Relaxed structures from a DFT study of Si on N's site next to a vacancy of N in Si3N4 (P63/m)

They can include metastable forms and reference structures, such as a clean host or a free molecule. Learned potentials proposed many of the starting structures, and made any amorphous part.

A periodic cell (N94Si73), relaxed in HSE06:
167
Lattice="0 -13.173 0 11.4082 -6.5865 0 -3.8027 6.5865 11.6245" pbc="T T T"
Si 11.166 -17.131 0.72
N 8.616 -15.353 0.729
Si 5.381 -14.679 0.725
Si 10.044 -14.365 0.729
N 5.21 -12.962 0.717
N 9.049 -11.392 0.729
N 1.365 -11.207 0.72
Si 7.499 -10.566 0.722
N 0.004 -8.831 0.725
Si 9.082 -8.803 0.723
N 4.903 -8.736 0.724
Si 1.603 -8.162 0.73
Si 6.037 -7.398 0.724
Si 8.291 -6.81 0.723
N 1.476 -6.433 0.738
N 5.188 -4.511 0.729
Si 3.578 -3.877 0.734
N 1.025 -2.219 0.725
N 3.786 -2.168 0.73
Si 2.394 -1.149 0.725
N 10.366 -17.63 2.186
Si 7.801 -15.812 2.195
N 6.22 -15.113 2.177
N 2.368 -13.37 2.173
N 10.048 -13.441 2.199
Si 5.199 -12.015 2.157
Si 9.872 -11.727 2.201
Si 2.216 -11.645 2.168
N 3.818 -10.976 2.154
N 6.613 -11.006 2.151
Si 4.049 -9.266 2.178
N 10.03 -8.782 2.219
N 2.449 -8.59 2.183
Si 1.438 -5.485 2.188
Si 5.943 -4.953 2.237
N 0.054 -4.47 2.183
N 2.803 -4.411 2.195
Si 0.246 -2.758 2.189
N 5.826 -6.674 2.293
Si 8.91 -5.415 2.33
N 7.554 -4.337 2.273
N 7.574 -8.736 3.495
N 8.625 -15.345 3.647
Si 5.385 -14.684 3.633
N 5.219 -12.958 3.606
N 1.379 -11.209 3.622
N 8.98 -11.232 3.619
Si -0.211 -10.526 3.635
Si 7.405 -10.481 3.594
N 0.017 -8.815 3.641
Si 1.611 -8.139 3.64
Si 9.2 -8.119 3.604
Si 6.153 -7.706 3.636
N 1.02 -2.19 3.63
N 3.783 -2.161 3.639
Si 2.399 -1.139 3.627
Si 10.049 -14.361 3.653
N 4.825 -8.806 3.651
N 1.452 -6.412 3.65
N 9.036 -6.393 3.749
N 5.169 -4.494 3.705
Si 3.567 -3.87 3.665
Si 5.196 -12.008 5.043
Si 2.208 -11.653 5.077
N 3.803 -10.99 5.074
N 6.594 -10.972 5.051
Si 4.013 -9.28 5.096
N 2.431 -8.577 5.101
N -1.394 -6.804 5.091
N 6.169 -6.775 5.095
Si 1.385 -5.44 5.091
Si -1.594 -5.079 5.078
Si 6.007 -5.042 5.115
N -0.002 -4.407 5.073
N 2.767 -4.392 5.109
N 7.61 -4.394 5.131
Si 0.198 -2.688 5.076
Si 7.811 -2.676 5.095
N -1.393 -1.994 5.078
N 6.227 -1.969 5.081
N 2.369 -0.203 5.082
N -1.018 2.182 5.1
Si 8.996 -5.433 5.162
N 8.614 -15.347 6.548
N 5.228 -12.966 6.477
N 1.372 -11.188 6.52
N 8.978 -11.207 6.526
Si -0.211 -10.487 6.544
Si 7.401 -10.488 6.509
N 4.824 -8.765 6.54
N 7.605 -8.774 6.497
Si 1.596 -8.106 6.546
Si 9.201 -8.113 6.534
Si -1.387 -7.745 6.548
Si 6.221 -7.738 6.534
N 1.428 -6.379 6.547
N 1.008 -2.183 6.527
Si 5.394 -1.518 6.534
Si 2.403 -1.15 6.532
N 0.001 -8.774 6.552
N 9.029 -6.391 6.59
N 5.168 -4.613 6.568
Si 3.587 -3.9 6.561
N 3.794 -2.182 6.565
Si 5.196 -12.015 7.908
N 3.81 -10.979 7.955
N 6.593 -10.989 7.958
Si 4.013 -9.261 7.99
N 2.433 -8.546 7.997
N -1.429 -6.79 7.992
N 6.212 -6.802 7.993
Si 1.392 -5.426 7.996
Si -1.595 -5.07 7.981
Si 6.009 -5.077 8.008
N -0.002 -4.408 7.977
N 2.785 -4.385 8.018
N 7.603 -4.404 8.02
Si 0.206 -2.699 7.975
Si 7.802 -2.685 7.997
N -1.377 -2.002 7.982
N 6.21 -1.992 7.99
N 2.36 -0.19 7.976
Si -2.419 1.147 8.027
Si 2.207 1.546 7.969
N -1.036 2.193 7.992
N 5.235 0.195 9.319
Si 7.396 -10.526 9.427
N 4.826 -8.759 9.438
N 7.622 -8.815 9.429
Si 1.584 -8.096 9.442
Si 6.247 -7.774 9.43
Si -1.402 -7.725 9.448
N 1.415 -6.37 9.445
N -2.423 -4.624 9.438
N 1.019 -2.221 9.42
Si -2.192 -1.555 9.444
Si 2.347 -1.12 9.435
N 1.369 2.096 9.379
Si -0.234 2.718 9.43
N -2.783 4.4 9.444
N -0.017 -8.747 9.452
N 5.174 -4.646 9.465
Si 3.599 -3.896 9.476
Si 5.396 -1.531 9.465
N -2.35 0.171 9.458
N 3.769 -2.15 9.573
Si 5.109 -12.002 10.74
N 3.752 -10.924 10.811
N 6.227 -2.194 10.85
N 2.022 -0.088 10.78
Si 2.141 1.634 10.846
N 6.565 -11.043 10.878
Si 4 -9.225 10.887
N 2.419 -8.524 10.899
N 6.246 -6.854 10.884
N -1.435 -6.783 10.901
Si 1.395 -5.429 10.898
Si -1.588 -5.058 10.896
Si 6.069 -5.141 10.881
N 7.66 -4.469 10.904
N 0.014 -4.39 10.907
N 2.808 -4.42 10.919
Si 0.246 -2.681 10.896
N -1.354 -2.006 10.902
Si -2.364 1.102 10.914
N -0.999 2.176 10.899
Si -3.557 3.83 10.885

A periodic cell (N94Si73, charge +1, net moment 1 μB), relaxed in HSE06:
167
Lattice="0 -13.173 0 11.4082 -6.5865 0 -3.8027 6.5865 11.6245" pbc="T T T"
Si 11.168 -17.082 0.721
N 8.695 -15.403 0.719
Si 10.051 -14.324 0.728
N 5.354 -12.81 0.714
N 1.366 -11.154 0.713
N 8.976 -11.205 0.732
Si 7.398 -10.48 0.721
N -0.001 -8.794 0.732
N 7.597 -8.766 0.716
N 4.812 -8.735 0.723
Si 1.584 -8.132 0.723
Si 9.186 -8.107 0.718
Si 6.223 -7.733 0.719
N 1.342 -6.424 0.716
N 9.004 -6.384 0.725
Si 3.96 -4.468 0.713
N 0.833 -2.118 0.71
Si 2.161 -1.051 0.734
Si 5.732 -14.467 0.755
Si 3.892 -2.327 1.282
N 10.375 -17.589 2.184
Si 7.94 -15.868 2.203
N 6.497 -14.955 2.229
N 9.987 -13.388 2.191
N 2.25 -13.291 2.186
Si 5.198 -11.936 2.184
Si 9.812 -11.663 2.185
Si 2.188 -11.569 2.177
N 3.795 -10.943 2.176
N 6.596 -10.936 2.196
Si 4.013 -9.228 2.181
N 9.989 -8.574 2.192
N 2.426 -8.544 2.185
N 6.19 -6.794 2.185
Si 1.361 -5.507 2.177
Si 8.978 -5.444 2.179
Si 6.002 -5.078 2.244
N 2.905 -4.734 2.171
N 0.012 -4.413 2.179
N 7.586 -4.389 2.173
Si 0.15 -2.698 2.176
N 3.836 -2.229 3.218
Si 5.503 -14.633 3.589
N 5.187 -12.942 3.615
N 1.372 -11.151 3.636
N 8.985 -11.202 3.64
Si -0.229 -10.49 3.643
Si 7.408 -10.48 3.647
N 0.011 -8.788 3.643
N 4.814 -8.745 3.64
Si 9.183 -8.099 3.644
N 9.008 -6.375 3.637
Si 3.614 -4.048 3.586
N 1.028 -2.209 3.606
Si 2.368 -1.127 3.569
N 8.719 -15.415 3.674
Si 10.061 -14.324 3.655
N 7.6 -8.768 3.657
Si 1.593 -8.123 3.65
Si 6.22 -7.739 3.651
N 1.343 -6.413 3.656
N 5.223 -4.602 3.714
N 2.417 -0.224 5.035
Si 5.184 -12.005 5.085
Si 2.214 -11.649 5.057
N 3.803 -10.974 5.076
N 6.591 -10.997 5.088
Si 4.013 -9.256 5.093
N 2.431 -8.555 5.104
N -1.403 -6.793 5.105
N 6.205 -6.794 5.104
Si 1.364 -5.44 5.081
Si 9 -5.434 5.097
Si -1.591 -5.07 5.094
Si 6.047 -5.075 5.144
N -0.002 -4.389 5.086
N 2.784 -4.409 5.051
N 7.623 -4.392 5.108
Si 0.209 -2.68 5.079
Si 7.845 -2.684 5.094
N -1.368 -1.962 5.083
N 6.244 -1.96 5.057
N -1.011 2.169 5.099
N 3.813 -2.2 6.421
N 8.624 -15.341 6.55
N 5.209 -12.967 6.526
N 1.376 -11.219 6.505
N 8.983 -11.212 6.544
Si 7.401 -10.503 6.544
N 4.822 -8.762 6.543
N 7.611 -8.787 6.546
Si 9.201 -8.106 6.54
N 1.418 -6.376 6.54
N 9.021 -6.381 6.544
Si 3.599 -3.918 6.513
N 1.025 -2.178 6.523
Si 5.403 -1.512 6.514
Si 2.425 -1.163 6.503
Si -0.206 -10.504 6.552
N 0.006 -8.785 6.579
Si 1.597 -8.102 6.556
Si -1.376 -7.742 6.559
Si 6.229 -7.749 6.552
N 5.182 -4.616 6.563
Si 2.228 1.515 7.94
Si 5.186 -12.015 7.981
N 3.81 -10.976 7.973
N 6.591 -11.008 7.988
Si 4.016 -9.261 7.994
N 2.427 -8.547 8.017
N -1.396 -6.801 8.018
N 6.194 -6.795 8
Si 1.384 -5.421 7.985
Si -1.589 -5.069 7.998
Si 6.016 -5.072 8.011
N 0.001 -4.388 7.986
N 2.786 -4.395 7.969
N 7.602 -4.39 7.994
Si 0.21 -2.673 7.981
Si 7.813 -2.676 7.992
N -1.371 -1.971 7.987
N 6.226 -1.963 7.972
N 2.405 -0.211 7.952
Si -2.424 1.156 7.998
N -1.021 2.187 8.011
Si 7.383 -10.5 9.442
N 4.862 -8.804 9.433
Si 6.236 -7.747 9.446
N 1.406 -6.357 9.449
N -2.431 -4.596 9.436
Si 3.603 -3.888 9.417
N 1.011 -2.161 9.431
N 3.792 -2.176 9.383
Si -2.214 -1.526 9.437
Si 5.374 -1.506 9.416
Si 2.411 -1.148 9.414
N -2.43 0.19 9.433
N 5.192 0.215 9.437
N 1.392 1.981 9.363
N 7.608 -8.79 9.452
Si 1.607 -8.081 9.478
Si -1.389 -7.746 9.475
N 5.177 -4.611 9.451
Si -0.198 2.646 9.475
N -2.789 4.398 9.453
N 0.008 -8.788 9.603
Si 2.153 1.514 10.84
Si 5.155 -12.024 10.896
N 3.752 -10.981 10.922
N 6.562 -11.006 10.893
Si 4.069 -9.28 10.891
N 2.551 -8.456 10.889
N -1.48 -6.755 10.897
N 6.181 -6.797 10.9
Si 1.402 -5.356 10.869
Si 6.01 -5.073 10.902
Si -1.6 -5.022 10.889
N -0.004 -4.365 10.891
N 7.611 -4.403 10.895
N 2.794 -4.342 10.868
Si 7.753 -2.688 10.872
Si 0.208 -2.649 10.889
N -1.376 -1.962 10.893
N 6.177 -1.985 10.866
N 2.375 -0.205 10.882
Si -2.425 1.119 10.899
N -0.921 1.986 10.918

A periodic cell (N94Si73, charge +3, net moment 1 μB), relaxed in HSE06:
167
Lattice="0 -13.173 0 11.4082 -6.5865 0 -3.8027 6.5865 11.6245" pbc="T T T"
Si 11.173 -17.025 0.68
N 8.67 -15.363 0.747
Si 10.051 -14.261 0.714
Si 2.139 -14.124 0.745
N 5.333 -12.848 0.733
N 8.968 -11.203 0.718
N 1.327 -11.145 0.736
Si 7.394 -10.49 0.711
N -0.015 -8.752 0.733
N 7.614 -8.791 0.709
N 4.814 -8.724 0.729
Si 9.21 -8.168 0.697
Si 1.59 -8.111 0.727
Si 6.246 -7.755 0.713
N 1.349 -6.404 0.723
N 9.107 -6.433 0.703
N 5.252 -4.836 0.711
Si 3.639 -4.317 0.749
N 0.903 -2.133 0.711
Si 5.866 -14.45 0.848
Si 3.859 -2.208 1.377
N 10.185 -17.385 2.184
Si 8.617 -16.285 2.184
N 9.997 -13.35 2.181
N 2.176 -13.241 2.225
Si 5.173 -11.906 2.186
Si 9.795 -11.63 2.178
Si 2.164 -11.523 2.202
N 3.774 -10.925 2.176
N 6.588 -10.948 2.185
Si 4.009 -9.204 2.185
N 10.004 -8.6 2.183
N 2.411 -8.542 2.193
N 6.272 -6.839 2.197
Si 8.98 -5.6 2.176
Si 1.298 -5.509 2.199
Si 6.068 -5.142 2.183
N 2.795 -4.648 2.213
N 7.657 -4.486 2.169
N -0.01 -4.399 2.178
Si 0.171 -2.697 2.178
N 3.795 -2.197 3.248
Si 5.45 -14.603 3.548
N 8.682 -15.366 3.612
N 5.184 -12.924 3.596
N 8.977 -11.199 3.639
Si 7.399 -10.493 3.646
N -0.017 -8.75 3.644
N 4.811 -8.742 3.644
N 5.224 -4.595 3.601
Si 3.598 -4.035 3.601
N 1.017 -2.203 3.621
Si 2.306 -1.082 3.604
Si 10.048 -14.262 3.652
N 1.324 -11.127 3.654
Si -0.242 -10.432 3.7
N 7.611 -8.792 3.663
Si 9.204 -8.159 3.654
Si 1.587 -8.114 3.662
Si 6.238 -7.764 3.655
N 1.336 -6.411 3.666
N 9.091 -6.423 3.654
N 7.62 -4.397 5.046
Si 7.827 -2.685 5.046
N 6.231 -1.955 4.987
Si 5.174 -11.991 5.093
Si 2.19 -11.627 5.091
N 3.785 -10.97 5.068
N 6.58 -10.997 5.085
Si 4.004 -9.249 5.097
N 2.414 -8.562 5.113
N -1.426 -6.774 5.106
N 6.206 -6.79 5.086
Si 1.366 -5.445 5.096
Si 8.998 -5.446 5.103
Si 6.034 -5.073 5.084
Si -1.596 -5.049 5.098
N 0.004 -4.395 5.09
N 2.795 -4.42 5.057
Si 0.212 -2.69 5.099
N -1.368 -1.996 5.101
N 2.387 -0.197 5.06
N -1.036 2.196 5.116
N 3.807 -2.195 6.402
N 8.609 -15.341 6.505
N 5.206 -12.969 6.513
N 1.364 -11.206 6.546
N 8.978 -11.198 6.545
Si 7.395 -10.494 6.538
N 4.811 -8.757 6.546
N 7.603 -8.779 6.542
Si 9.199 -8.114 6.548
Si 6.221 -7.742 6.544
N 1.416 -6.382 6.548
N 9.031 -6.384 6.546
N 5.192 -4.602 6.518
Si 3.603 -3.916 6.514
N 1.029 -2.183 6.536
Si 5.397 -1.514 6.486
Si 2.42 -1.158 6.517
Si -0.216 -10.491 6.576
N -0.008 -8.776 6.584
Si 1.589 -8.106 6.575
Si -1.393 -7.735 6.552
N 6.23 -1.976 7.934
Si 5.187 -12.022 7.977
N 3.804 -10.984 7.986
N 6.581 -10.998 7.98
Si 4.011 -9.265 8
N 2.416 -8.559 8.042
N -1.407 -6.796 8.012
N 6.187 -6.787 7.986
Si 1.384 -5.427 7.988
Si -1.591 -5.062 7.995
Si 6.021 -5.065 7.978
N 0.003 -4.392 7.999
N 2.791 -4.409 7.963
N 7.613 -4.391 7.973
Si 0.211 -2.676 7.992
Si 7.818 -2.677 7.963
N -1.371 -1.973 7.995
N 2.407 -0.213 7.967
Si -2.417 1.154 8
Si 2.217 1.511 7.986
N -1.012 2.187 8.031
Si 7.384 -10.48 9.419
N 4.846 -8.787 9.445
Si 6.225 -7.733 9.433
N -2.432 -4.571 9.431
N 5.182 -4.612 9.425
Si 3.606 -3.908 9.408
N 1.019 -2.172 9.441
N 3.813 -2.205 9.363
Si -2.215 -1.527 9.439
Si 5.395 -1.534 9.393
Si 2.436 -1.18 9.408
N -2.424 0.191 9.436
N 5.238 0.192 9.422
N -2.782 4.399 9.43
N 7.599 -8.774 9.451
Si 1.605 -8.084 9.506
Si -1.394 -7.736 9.47
N 1.405 -6.365 9.461
N 1.405 1.966 9.457
Si -0.189 2.658 9.485
N 0.008 -8.78 9.631
N 6.204 -2.013 10.848
Si 5.219 -12.055 10.874
N 3.841 -11.008 10.913
N 6.58 -10.985 10.884
Si 4.08 -9.307 10.897
N 6.17 -6.776 10.884
N -1.503 -6.722 10.887
Si 1.392 -5.36 10.863
Si 6 -5.051 10.881
Si -1.617 -4.992 10.886
N -0.01 -4.365 10.921
N 2.792 -4.369 10.868
N 7.601 -4.398 10.893
Si 7.786 -2.692 10.858
Si 0.211 -2.642 10.897
N -1.382 -1.966 10.902
N 2.467 -0.255 10.862
Si -2.462 1.118 10.888
Si 2.274 1.448 10.862
N -0.998 2.058 10.905
N 2.542 -8.489 10.953

A periodic cell (N94Si73, charge -3, net moment 1 μB), relaxed in HSE06:
167
Lattice="0 -13.173 0 11.4082 -6.5865 0 -3.8027 6.5865 11.6245" pbc="T T T"
N 8.59 -15.286 0.73
Si 5.378 -14.688 0.717
Si 10.037 -14.321 0.716
N 5.193 -12.965 0.707
N 8.981 -11.222 0.725
N 1.445 -11.11 0.673
Si 7.39 -10.529 0.722
N 4.821 -8.765 0.727
N 7.586 -8.822 0.734
N 0.011 -8.718 0.653
Si 1.587 -8.123 0.713
Si 6.236 -7.75 0.735
N 1.475 -6.386 0.735
N 5.179 -4.616 0.731
Si 3.599 -3.905 0.744
N 1.002 -2.209 0.745
N 3.782 -2.186 0.73
Si 2.385 -1.147 0.728
Si -0.263 -10.5 0.819
Si 9.228 -8.228 0.798
Si 10.132 -6.251 0.956
Si 7.798 -15.832 2.183
N 6.202 -15.119 2.171
N 2.381 -13.37 2.172
N 9.996 -13.379 2.178
Si 5.153 -12.024 2.167
Si 9.825 -11.661 2.183
Si 2.16 -11.623 2.16
N 3.793 -10.979 2.174
N 6.581 -11.041 2.165
Si 3.997 -9.266 2.178
N 2.413 -8.574 2.177
N 6.183 -6.797 2.179
Si 1.406 -5.476 2.193
Si 6.02 -5.066 2.191
N 0.03 -4.447 2.185
N 2.79 -4.42 2.195
N 7.552 -4.348 2.248
Si 0.203 -2.73 2.215
N 9.97 -8.826 2.308
Si 9.117 -5.17 2.553
Si -0.401 -10.656 3.397
N 8.557 -15.278 3.646
Si 5.379 -14.692 3.628
Si 10.017 -14.351 3.623
N 5.186 -12.97 3.624
N 8.96 -11.255 3.635
N 1.361 -11.2 3.628
Si 7.386 -10.53 3.613
N -0.077 -8.851 3.607
N 4.808 -8.759 3.628
N 7.571 -8.824 3.636
Si 1.514 -8.196 3.62
Si 6.228 -7.743 3.635
N 1.407 -6.433 3.641
N 5.159 -4.625 3.646
Si 3.587 -3.91 3.643
N 1.02 -2.187 3.647
N 3.786 -2.193 3.638
Si 2.405 -1.14 3.628
Si 9.158 -8.126 3.681
N 8.839 -6.455 3.833
Si 5.165 -12.017 5.073
Si 2.181 -11.636 5.064
N 3.795 -10.976 5.086
N 6.58 -11.016 5.064
Si 3.997 -9.262 5.076
N 2.4 -8.584 5.08
N -1.391 -6.803 5.087
N 6.148 -6.79 5.088
Si 1.378 -5.459 5.075
Si -1.59 -5.086 5.074
Si 6.016 -5.063 5.089
N 0.003 -4.405 5.075
N 2.774 -4.419 5.091
N 7.598 -4.382 5.143
Si 0.202 -2.683 5.096
Si 7.803 -2.671 5.091
N -1.379 -1.992 5.132
N 6.207 -1.974 5.086
N 2.384 -0.201 5.089
Si 9.003 -5.432 5.176
N -1.002 2.138 5.161
N 8.607 -15.326 6.546
N 5.21 -12.964 6.52
N 8.985 -11.206 6.518
Si -0.202 -10.51 6.54
Si 7.401 -10.49 6.496
N 4.81 -8.753 6.528
N 7.605 -8.773 6.507
Si 1.584 -8.123 6.534
Si -1.379 -7.749 6.536
Si 6.218 -7.735 6.53
N 1.421 -6.391 6.537
N 5.171 -4.604 6.54
Si 3.586 -3.907 6.537
N 1.029 -2.183 6.541
N 3.795 -2.192 6.54
Si 5.388 -1.514 6.54
Si 2.419 -1.145 6.537
N 1.398 -11.19 6.556
N -0.002 -8.783 6.559
Si 9.197 -8.092 6.565
N 9.001 -6.38 6.636
N 6.604 -10.963 7.936
Si 5.216 -12.004 7.972
N 3.824 -10.969 7.99
Si 4.019 -9.252 7.989
N 2.425 -8.563 7.988
N -1.407 -6.79 7.989
N 6.184 -6.774 7.973
Si 1.386 -5.434 7.981
Si -1.589 -5.063 7.975
Si 6.017 -5.055 7.987
N 0.01 -4.393 7.969
N 2.785 -4.407 7.992
N 7.608 -4.377 8.022
Si 0.224 -2.676 7.994
Si 7.806 -2.66 8
N -1.347 -1.962 8.001
N 6.221 -1.967 7.989
N 2.395 -0.198 7.994
Si -2.404 1.182 8.04
Si 2.231 1.533 7.996
N -1.003 2.196 8.027
N 7.647 -8.697 9.34
Si 7.424 -10.408 9.381
N 4.807 -8.707 9.429
Si 1.596 -8.109 9.442
Si -1.384 -7.735 9.449
Si 6.233 -7.717 9.432
N 1.416 -6.384 9.43
N -2.414 -4.588 9.409
N 5.174 -4.624 9.436
Si 3.601 -3.902 9.442
N 1.037 -2.173 9.443
N 3.805 -2.186 9.44
Si -2.178 -1.484 9.444
Si 2.435 -1.144 9.45
N 5.257 0.225 9.399
N 0.003 -8.772 9.456
Si 5.403 -1.5 9.466
N -2.348 0.234 9.48
N 1.391 1.973 9.456
Si -0.192 2.682 9.464
N -2.79 4.421 9.454
N 6.557 -10.711 10.757
Si 5.307 -11.914 10.864
N 3.814 -10.956 10.88
Si 4.033 -9.251 10.897
N 2.423 -8.553 10.895
N -1.421 -6.782 10.893
N 6.19 -6.775 10.883
Si 1.382 -5.433 10.88
Si 6.022 -5.057 10.892
Si -1.592 -5.039 10.878
N 0.022 -4.388 10.851
N 2.795 -4.43 10.885
N 7.627 -4.415 10.913
Si 0.221 -2.675 10.894
Si 7.806 -2.698 10.903
N 6.182 -2.141 10.868
N -1.347 -1.955 10.886
N 2.409 -0.203 10.909
Si -2.391 1.157 10.93
Si 2.246 1.532 10.911
N -1.004 2.194 10.916

A periodic cell (N94Si73, charge -1, net moment 1 μB), relaxed in HSE06:
167
Lattice="0 -13.173 0 11.4082 -6.5865 0 -3.8027 6.5865 11.6245" pbc="T T T"
Si 10.107 -6.235 0.562
N 8.615 -15.33 0.716
Si 5.375 -14.685 0.722
Si 10.035 -14.333 0.732
N 5.185 -12.963 0.71
N 8.984 -11.22 0.716
Si 7.391 -10.527 0.7
N 4.819 -8.754 0.722
N 7.599 -8.813 0.704
Si 9.248 -8.268 0.672
Si 1.583 -8.144 0.748
Si 6.241 -7.747 0.717
N 1.444 -6.413 0.742
N 5.213 -4.6 0.72
Si 3.612 -3.914 0.731
N 1.003 -2.209 0.717
N 3.785 -2.192 0.732
Si 2.388 -1.154 0.736
N 1.424 -11.12 0.792
N -0.008 -8.788 0.769
Si -0.238 -10.54 0.877
Si 7.825 -15.829 2.181
N 6.229 -15.134 2.16
N 2.375 -13.371 2.193
N 10.007 -13.379 2.184
Si 5.187 -12.017 2.154
Si 9.831 -11.655 2.176
Si 2.223 -11.634 2.219
N 3.822 -10.97 2.199
N 6.597 -11.011 2.153
Si 4.023 -9.255 2.184
N 10.002 -8.724 2.214
N 2.44 -8.555 2.204
N 6.228 -6.788 2.166
Si 1.412 -5.447 2.176
Si 6.04 -5.058 2.179
N 0.027 -4.427 2.174
N 2.808 -4.418 2.178
N 7.607 -4.364 2.215
Si 0.216 -2.714 2.187
Si 9.066 -5.323 2.277
N 10.349 -17.323 2.411
N 8.614 -15.299 3.64
Si 5.394 -14.698 3.61
N 5.21 -12.976 3.588
N 8.987 -11.218 3.628
Si 7.413 -10.493 3.592
N 7.613 -8.776 3.614
N 4.832 -8.746 3.632
Si 9.208 -8.101 3.623
Si 6.242 -7.733 3.626
N 1.452 -6.36 3.64
N 5.185 -4.621 3.631
Si 3.602 -3.914 3.635
N 1.02 -2.184 3.636
N 3.801 -2.195 3.63
Si 2.416 -1.154 3.639
Si 10.036 -14.306 3.65
N 1.391 -11.175 3.68
N 0.043 -8.702 3.744
Si 1.629 -8.073 3.659
N 9.052 -6.369 3.697
Si -0.168 -10.405 3.774
Si 5.194 -12.015 5.018
N 6.591 -10.99 5.02
Si 2.222 -11.65 5.115
N 3.815 -10.973 5.078
Si 4.029 -9.256 5.086
N 2.453 -8.54 5.108
N -1.41 -6.778 5.108
N 6.205 -6.785 5.08
Si 1.383 -5.42 5.086
Si 9.013 -5.426 5.135
Si -1.59 -5.061 5.092
Si 6.027 -5.061 5.084
N 0.002 -4.386 5.086
N 2.788 -4.408 5.085
N 7.622 -4.388 5.104
Si 0.203 -2.672 5.09
Si 7.823 -2.67 5.08
N -1.376 -1.971 5.093
N 6.224 -1.997 5.054
N 2.38 -0.207 5.096
N -1.008 2.205 5.178
N 5.198 -12.995 6.425
N 8.624 -15.343 6.537
N 8.976 -11.193 6.533
Si 7.397 -10.488 6.471
N 4.826 -8.752 6.538
N 7.606 -8.775 6.509
Si 1.591 -8.099 6.549
Si 9.196 -8.11 6.543
Si 6.231 -7.738 6.532
N 1.39 -6.375 6.535
N 5.174 -4.624 6.536
Si 3.586 -3.92 6.541
N 3.789 -2.204 6.533
Si 5.385 -1.54 6.495
Si 2.409 -1.162 6.545
N 1.382 -11.193 6.565
Si -0.205 -10.49 6.611
N 0.001 -8.773 6.592
Si -1.384 -7.731 6.556
N 9.03 -6.386 6.577
N 1.002 -2.18 6.552
Si 5.173 -12.04 7.85
N 6.559 -11.01 7.846
N 3.803 -10.978 7.95
N 6.22 -2.009 7.936
Si 4.01 -9.261 7.982
N 2.425 -8.551 7.998
N -1.436 -6.784 8.011
N 6.212 -6.796 7.985
Si 1.339 -5.429 7.988
Si -1.662 -5.058 8.027
Si 6.014 -5.075 7.987
N -0.049 -4.393 8.016
N 2.757 -4.424 7.981
N 7.609 -4.404 8.005
Si 0.185 -2.679 8.004
Si 7.812 -2.686 7.979
N -1.41 -2.002 8.005
N 2.374 -0.209 7.993
Si -2.421 1.133 8.03
Si 2.217 1.518 8.005
N -1.018 2.16 8.044
N 5.158 0.154 9.246
Si 7.18 -10.569 9.428
N 4.795 -8.729 9.433
Si 1.575 -8.102 9.443
Si 6.212 -7.74 9.443
N 1.373 -6.382 9.433
N 5.154 -4.665 9.432
Si 3.577 -3.939 9.433
N 3.778 -2.226 9.422
Si 5.375 -1.558 9.388
Si 2.421 -1.161 9.444
N -2.785 4.397 9.435
N -0.013 -8.782 9.468
N 7.537 -8.837 9.453
Si -1.398 -7.736 9.461
N -2.557 -4.65 9.485
N 1 -2.169 9.452
Si -2.267 -1.586 9.459
N -2.402 0.155 9.463
N 1.389 1.974 9.458
Si -0.202 2.669 9.478
Si 5.333 -11.811 10.524
N 3.832 -10.927 10.815
N 6.184 -2.214 10.781
Si 3.993 -9.22 10.888
N 2.409 -8.531 10.897
N -1.44 -6.783 10.916
N 6.2 -6.801 10.899
Si 1.341 -5.433 10.883
Si 6.022 -5.075 10.885
Si -1.654 -5.047 10.928
N -0.037 -4.392 10.888
N 2.764 -4.436 10.883
N 7.634 -4.45 10.899
Si 0.192 -2.678 10.901
Si 7.823 -2.738 10.87
N -1.403 -2.002 10.906
N 2.423 -0.203 10.896
Si -2.399 1.104 10.913
Si 2.265 1.528 10.895
N -1.005 2.148 10.917
